Relaxed structures from a DFT study of these cases:
- Ga in place of one Pd atom in the top plane of the Pd(100) surface
- Ga in place of one Pd atom 1.9 Å below the Pd(100) surface
- Ga in place of one Pd atom 3.9 Å below the Pd(100) surface

They can include metastable forms, forms that only their symmetry keeps from distorting, and reference structures, such as a clean host or a free molecule. Many lattices were held, and may come from another functional. Learned potentials proposed many of the starting structures, and made any amorphous part.

A slab (1 Ga and 47 Pd atoms), relaxed in rev-vdW-DF2 with the first 16 atoms held:
48
Lattice="7.8173 0 0 0 7.8173 0 0 0 23.3" pbc="T T F"
Pd 0 0 5.5
Pd 3.909 0 5.5
Pd 1.954 1.954 5.5
Pd 5.863 1.954 5.5
Pd 0 3.909 5.5
Pd 3.909 3.909 5.5
Pd 1.954 5.863 5.5
Pd 5.863 5.863 5.5
Pd 1.954 0 7.454
Pd 5.863 0 7.454
Pd 0 1.954 7.454
Pd 3.909 1.954 7.454
Pd 1.954 3.909 7.454
Pd 5.863 3.909 7.454
Pd 0 5.863 7.454
Pd 3.909 5.863 7.454
Pd 3.91 0 9.398
Pd 7.815 0 9.398
Pd 1.954 1.955 9.397
Pd 5.863 1.961 9.407
Pd 3.915 3.908 9.408
Pd 7.81 3.909 9.408
Pd 1.954 5.862 9.397
Pd 5.863 5.856 9.407
Pd 1.954 0 11.349
Pd 5.863 0 11.348
Pd 1.954 3.909 11.346
Pd 0.001 1.951 11.359
Pd 3.907 1.951 11.359
Pd 5.863 3.908 11.389
Pd 0.001 5.866 11.359
Pd 3.907 5.865 11.359
Pd 0.004 0 13.311
Pd 3.905 0 13.311
Pd 1.954 1.952 13.308
Pd 5.863 1.951 13.331
Pd 0.003 3.909 13.329
Pd 3.906 3.909 13.329
Pd 1.954 5.866 13.308
Pd 5.863 5.866 13.331
Ga 1.954 0 15.123
Pd 5.863 3.909 15.248
Pd 5.862 0 15.255
Pd 0.055 1.901 15.262
Pd 3.853 1.901 15.262
Pd 1.954 3.909 15.253
Pd 0.055 5.917 15.262
Pd 3.853 5.917 15.262

A slab (1 Ga and 47 Pd atoms), relaxed in rev-vdW-DF2 with the first 16 atoms held:
48
Lattice="7.8173 0 0 0 7.8173 0 0 0 23.3" pbc="T T F"
Pd 0 0 5.5
Pd 3.909 0 5.5
Pd 1.954 1.954 5.5
Pd 5.863 1.954 5.5
Pd 0 3.909 5.5
Pd 3.909 3.909 5.5
Pd 1.954 5.863 5.5
Pd 5.863 5.863 5.5
Pd 1.954 0 7.454
Pd 5.863 0 7.454
Pd 0 1.954 7.454
Pd 3.909 1.954 7.454
Pd 1.954 3.909 7.454
Pd 5.863 3.909 7.454
Pd 0 5.863 7.454
Pd 3.909 5.863 7.454
Pd 0 0 9.389
Pd 3.909 0.001 9.402
Pd 1.951 1.951 9.409
Pd 5.866 1.952 9.409
Pd 0.001 3.909 9.402
Pd 3.909 3.909 9.418
Pd 1.951 5.867 9.409
Pd 5.866 5.866 9.409
Pd 1.928 0.001 11.377
Pd 5.889 0.001 11.376
Pd 0 1.93 11.377
Pd 3.909 1.944 11.363
Pd 1.944 3.909 11.363
Pd 5.874 3.91 11.363
Pd 0 5.888 11.377
Pd 3.909 5.875 11.362
Pd 3.908 0.001 13.313
Pd 1.933 1.934 13.306
Pd 5.884 1.934 13.306
Pd -0.001 3.909 13.314
Pd 3.909 3.909 13.285
Pd 1.933 5.884 13.306
Pd 5.884 5.885 13.306
Ga 7.816 0.001 13.351
Pd 1.926 0.001 15.225
Pd 5.889 0 15.227
Pd 7.816 1.926 15.225
Pd 3.908 1.956 15.221
Pd 1.955 3.909 15.221
Pd 5.861 3.911 15.221
Pd -0.001 5.892 15.225
Pd 3.907 5.863 15.221

A slab (1 Ga and 47 Pd atoms), relaxed in rev-vdW-DF2 with the first 16 atoms held:
48
Lattice="7.8173 0 0 0 7.8173 0 0 0 23.3" pbc="T T F"
Pd 0 0 5.5
Pd 3.909 0 5.5
Pd 1.954 1.954 5.5
Pd 5.863 1.954 5.5
Pd 0 3.909 5.5
Pd 3.909 3.909 5.5
Pd 1.954 5.863 5.5
Pd 5.863 5.863 5.5
Pd 1.954 0 7.454
Pd 5.863 0 7.454
Pd 0 1.954 7.454
Pd 3.909 1.954 7.454
Pd 1.954 3.909 7.454
Pd 5.863 3.909 7.454
Pd 0 5.863 7.454
Pd 3.909 5.863 7.454
Pd 0.02 0 9.413
Pd 3.889 0.001 9.413
Pd 1.955 1.936 9.412
Pd 5.863 1.95 9.409
Pd 0.004 3.909 9.409
Pd 3.906 3.909 9.409
Pd 1.955 5.883 9.412
Pd 5.863 5.868 9.409
Ga 1.954 0.001 11.368
Pd 5.863 0.001 11.353
Pd 0.027 1.928 11.352
Pd 3.882 1.929 11.352
Pd 1.955 3.91 11.352
Pd 5.863 3.91 11.354
Pd 0.028 5.891 11.352
Pd 3.881 5.891 11.352
Pd 0.024 0.001 13.292
Pd 3.884 0.002 13.292
Pd 1.955 1.933 13.293
Pd 5.863 1.945 13.282
Pd 0.011 3.91 13.282
Pd 3.898 3.91 13.282
Pd 1.954 5.887 13.293
Pd 5.863 5.875 13.282
Pd 5.863 0.001 15.237
Pd 3.912 1.958 15.221
Pd 7.814 1.958 15.221
Pd 1.954 3.91 15.238
Pd 5.863 3.91 15.197
Pd 3.912 5.862 15.221
Pd 7.814 5.862 15.221
Pd 1.954 0.001 15.261
